Relaxed point defects in Hf3AlC2 (P63/mmc)

Each is one defect in a periodic cell, named by the atoms that it adds and removes. Nearby atoms may have rearranged, and its site needn't be the most stable one. Unless it was free, the lattice is the bulk crystal's, which may come from another functional.

One interstitial C atom (Al14C29Hf42), relaxed in r2SCAN with the lattice free:
85
Lattice="6.5702 5.69 0 1.6426 -8.535 0 0 0 -19.615" pbc="T T T"
Hf 1.646 -2.853 -19.606
Hf 4.929 -2.855 -19.607
Hf 6.571 -0.012 -19.606
Hf 4.926 2.836 -19.606
C 1.644 -4.752 -18.23
C 4.928 -4.754 -18.229
C 3.284 -1.905 -18.229
C 6.574 -1.906 -18.229
C 1.644 0.938 -18.248
C 4.929 0.938 -18.23
C 6.571 3.784 -18.23
Hf 1.646 -6.65 -17.055
Hf 3.287 -3.808 -17.053
Hf 6.575 -3.8 -17.053
Hf 1.644 -0.955 -17.055
Hf 4.924 -0.957 -17.053
Hf 3.283 1.885 -17.055
Hf 6.571 1.887 -17.047
Al 3.287 -5.71 -14.714
Al 4.929 -2.855 -14.714
Al 1.648 -2.846 -14.714
Al 0.01 -0.004 -14.714
Al 3.276 -0.005 -14.714
Al 6.577 -0.018 -14.714
Al 4.919 2.834 -14.714
Hf 1.646 -6.65 -12.372
Hf 3.287 -3.808 -12.375
Hf 6.575 -3.8 -12.375
Hf 1.644 -0.955 -12.372
Hf 4.924 -0.957 -12.375
Hf 3.283 1.885 -12.372
Hf 6.571 1.887 -12.38
C 1.644 -4.752 -11.197
C 4.928 -4.754 -11.199
C 3.284 -1.905 -11.199
C 6.574 -1.906 -11.199
C 1.644 0.938 -11.18
C 4.929 0.938 -11.197
C 6.571 3.784 -11.197
Hf 3.288 -5.71 -9.798
Hf 1.646 -2.853 -9.821
Hf 4.929 -2.855 -9.821
Hf 0.009 -0.003 -9.798
Hf 3.276 -0.006 -9.798
Hf 6.571 -0.012 -9.821
Hf 4.926 2.836 -9.821
C 1.637 -6.644 -8.412
C 3.289 -3.805 -8.438
C 6.572 -3.8 -8.438
C 1.644 -0.966 -8.412
C 4.926 -0.959 -8.438
C 3.293 1.891 -8.412
C 6.571 1.887 -8.445
Hf 1.636 -4.744 -7.265
Hf 4.937 -4.744 -7.259
Hf 3.288 -1.917 -7.259
Hf 6.561 -1.903 -7.259
Hf 4.939 0.941 -7.265
Hf 6.568 3.773 -7.265
Hf 1.644 0.938 -7.113
Al 3.267 -5.537 -4.906
Al 8.083 -2.953 -4.906
Al 1.612 -2.869 -4.906
Al 4.929 -2.855 -4.906
Al 3.437 -0.074 -4.906
Al 6.575 0.024 -4.906
C 1.644 0.938 -4.906
Al 4.956 2.815 -4.906
Hf 1.644 0.938 -2.699
Hf 4.937 -4.744 -2.553
Hf 3.288 -1.917 -2.553
Hf 6.561 -1.903 -2.553
Hf 1.636 -4.744 -2.547
Hf 4.939 0.941 -2.547
Hf 6.568 3.773 -2.547
C 1.637 -6.644 -1.4
C 3.289 -3.805 -1.375
C 6.572 -3.8 -1.375
C 1.644 -0.966 -1.4
C 4.926 -0.959 -1.375
C 3.293 1.891 -1.4
C 6.571 1.887 -1.368
Hf 3.288 -5.71 -0.015
Hf 0.009 -0.003 -0.015
Hf 3.276 -0.006 -0.015
